Crystal record: TiCdAlC2 (P-4m2)

TiCdAlC2 was derived from ScCdInC2 (P-4m2; itself a randomly generated crystal) by replacing In by Al, then replacing Sc by Ti.

Method
Structure relaxed by PBE in the program VASP. Relaxed separately: the machine-learned potential MACE-MPA-0.

Computing times, on virtual CPUs of a shared server
Method | k-points | One run
PBE (VASP) | 10×10×7 | 2.6 min on 1 CPU
MACE-MPA-0 | n/a | under 1 s on 1 CPU
One run is the wall time to compute the 5-atom cell from scratch, at fixed geometry with those k-points, plus any analysis of its bands, orbitals and charges, which differs between methods.

A machine-learned potential finds that this structure, once disturbed, distorts and gains at least 455 meV per atom. The density of states is a broadened average over interpolated bands, and can be 20% or more from the value at the Fermi level itself. The formation energy's elemental references include diamond-cubic C. Bulk TiCdAlC2 was computed with parallel spins. At its relaxed geometry under PBE, the lower of two antiparallel starts ends about 15 meV per magnetic atom higher, and no other order was tried.

Structure
The crystal is tetragonal (P-4m2). Its primitive cell in JSON:
{"lattice_angstrom": [[3.6849, 0.0, 0.0], [0.0, 3.6849, 0.0], [0.0, 0.0, 5.3341]], "species": ["C", "C", "Ti", "Cd", "Al"], "fractional": [[0.0, 0.5, 0.2381], [0.5, 0.0, 0.7619], [0.0, 0.0, 0.0], [0.0, 0.0, 0.5], [0.5, 0.5, 0.5]]}

Properties
Property | PBE | MACE-MPA-0
Formation energy (eV/atom) | 0.729 | 0.600
Spin moment per atom (μB) | 0.17 | n/a
Volume per atom (Å³) | 14.49 | 14.10
Density of states at E_F (states/eV per atom) | 0.53 | n/a

It has no band gap in PBE, and the states at the Fermi level are mainly Ti d.

Stability
At 0 K, MACE-MPA-0 finds it unstable, with imaginary vibration at the zone centre (down to 108i cm⁻¹). In PBE it is unstable against its elements.